Relaxed crystal structures

BaMg3Pt2 (C2/m), relaxed in r2SCAN:
{"group": "C2/m", "cell": {"a": 17.83, "b": 4.338, "c": 10.979, "beta": 105.61}, "sites": [["Ba", "2a", 0, 0, 0], ["Ba", "4i", 0.1558, 0, 0.711], ["Mg", "2d", 0, 0.5, 0.5], ["Mg", "4i", 0.0506, 0, 0.3422], ["Mg", "4i", 0.2185, 0, 0.4028], ["Mg", "4i", 0.321, 0, 0.0248], ["Mg", "4i", 0.3692, 0, 0.7842], ["Pt", "4i", 0.1958, 0, 0.1384], ["Pt", "4i", 0.3638, 0, 0.5473], ["Pt", "4i", 0.4733, 0, 0.2245]]}

Pt (Pm-3m), no spin, relaxed in r2SCAN:
{"group": "Pm-3m", "cell": {"a": 7.843}, "sites": [["Pt", "1b", 0.5, 0.5, 0.5], ["Pt", "3c", 0, 0.5, 0.5], ["Pt", "3d", 0.5, 0, 0], ["Pt", "12i", 0, 0.2432, 0.2432], ["Pt", "12j", 0.5, 0.2477, 0.2477]]}

BaPt5 (P6/mmm), relaxed in HSE06:
{"group": "P6/mmm", "cell": {"a": 5.554, "c": 4.313}, "sites": [["Ba", "1a", 0, 0, 0], ["Pt", "2c", "1/3", "2/3", 0], ["Pt", "3g", 0.5, 0, 0.5]]}

Mg5Pt3 (C2/m), relaxed in r2SCAN:
{"group": "C2/m", "cell": {"a": 5.427, "b": 14.43, "c": 7.479, "beta": 106.5}, "sites": [["Mg", "4i", 0.2456, 0, 0.4863], ["Mg", "8j", 0.1282, 0.3198, 0.7053], ["Mg", "8j", 0.1853, 0.1042, 0.8606], ["Pt", "4g", 0, 0.25, 0], ["Pt", "4h", 0, 0.1608, 0.5], ["Pt", "4i", 0.4015, 0, 0.1717]]}

Mg2Pt (Fd-3m), relaxed in r2SCAN:
{"group": "Fd-3m", "origin": 2, "cell": {"a": 11.991}, "sites": [["Mg", "16d", 0.5, 0.5, 0.5], ["Mg", "48f", 0.3243, 0.125, 0.125], ["Pt", "32e", 0.2798, 0.2798, 0.2798]]}

BaMg2Pt (Cmcm), relaxed in r2SCAN:
{"group": "Cmcm", "cell": {"a": 4.43, "b": 11.879, "c": 8.161}, "sites": [["Ba", "4c", 0, 0.0479, 0.25], ["Mg", "8f", 0, 0.3219, 0.0633], ["Pt", "4c", 0, 0.7731, 0.25]]}
